Relaxed crystal structures

Li2MoN2 (R3m), relaxed in r2SCAN:
{"group": "R3m", "cell": {"a": 2.928, "c": 18.342}, "sites": [["Mo", "3a", 0, 0, 0.3333], ["N", "3a", 0, 0, 0.0705], ["N", "3a", 0, 0, 0.9289], ["Li", "3a", 0, 0, 0.2041], ["Li", "3a", 0, 0, 0.7806]]}
